Relaxed structures: PbO on MoTe2

In the stack, the two sheets are strained by up to about 3% to share a cell.

The stack (Mo16O22Pb22Te32), relaxed in r2SCAN+rVV10:
92
Lattice="12.6178 0 0 3.8351 13.6608 0 0 0 23.8518" pbc="T T F"
Te 10.672 0.571 6.995
Te 1.448 1.425 6.994
Te 4.842 2.278 6.993
Te 8.237 3.131 6.991
Te 11.633 3.984 6.99
Te 2.41 4.839 6.99
Te 5.804 5.695 6.99
Te 9.197 6.55 6.99
Te 12.591 7.405 6.991
Te 3.367 8.259 6.993
Te 6.762 9.111 6.996
Te 10.156 9.964 6.999
Te 13.551 10.816 7
Te 4.327 11.669 6.999
Te 7.721 12.523 6.999
Te 11.114 13.377 6.997
Mo 3.393 0.85 8.795
Mo 6.787 1.706 8.794
Mo 10.182 2.562 8.793
Mo 0.96 3.416 8.793
Mo 4.357 4.267 8.791
Mo 7.752 5.117 8.787
Mo 11.147 5.969 8.785
Mo 1.922 6.823 8.787
Mo 5.314 7.679 8.792
Mo 8.708 8.534 8.798
Mo 12.102 9.388 8.802
Mo 2.88 10.241 8.804
Mo 6.274 11.095 8.805
Mo 9.668 11.95 8.803
Mo 13.061 12.803 8.8
Mo 3.835 13.656 8.797
Te 10.67 0.582 10.593
Te 1.442 1.433 10.591
Te 4.835 2.282 10.594
Te 8.231 3.134 10.599
Te 11.632 3.988 10.6
Te 2.414 4.842 10.596
Te 5.813 5.693 10.589
Te 9.205 6.541 10.583
Te 12.594 7.391 10.585
Te 3.366 8.245 10.594
Te 6.759 9.102 10.604
Te 10.154 9.959 10.611
Te 13.551 10.815 10.613
Te 4.328 11.672 10.612
Te 7.723 12.53 10.607
Te 11.114 13.388 10.6
Pb 2.214 0.785 14.439
Pb 6.004 2.03 14.436
Pb 9.789 3.273 14.433
Pb 13.571 4.514 14.434
Pb 4.738 5.759 14.439
Pb 8.529 7.006 14.442
Pb 12.324 8.252 14.44
Pb 3.498 9.492 14.435
Pb 7.287 10.727 14.433
Pb 11.077 11.963 14.434
Pb 14.871 13.202 14.438
O 0.313 0.17 15.623
O 4.105 1.413 15.624
O 7.894 2.655 15.625
O 11.679 3.895 15.624
O 2.847 5.136 15.625
O 6.637 6.378 15.624
O 10.43 7.621 15.624
O 14.222 8.863 15.624
O 5.394 10.106 15.623
O 9.182 11.346 15.623
O 12.972 12.588 15.623
O 6.621 0.166 15.654
O 10.41 1.409 15.653
O 1.581 2.652 15.653
O 5.37 3.894 15.653
O 9.161 5.138 15.653
O 12.95 6.38 15.651
O 4.121 7.624 15.653
O 7.91 8.867 15.659
O 11.701 10.109 15.663
O 15.492 11.347 15.662
O 6.666 12.585 15.66
Pb 8.515 0.79 16.844
Pb 12.304 2.032 16.843
Pb 3.476 3.274 16.844
Pb 7.265 4.516 16.843
Pb 11.056 5.758 16.843
Pb 2.227 7.001 16.844
Pb 6.015 8.243 16.845
Pb 9.806 9.485 16.846
Pb 13.597 10.726 16.847
Pb 4.771 11.968 16.846
Pb 8.561 13.209 16.845
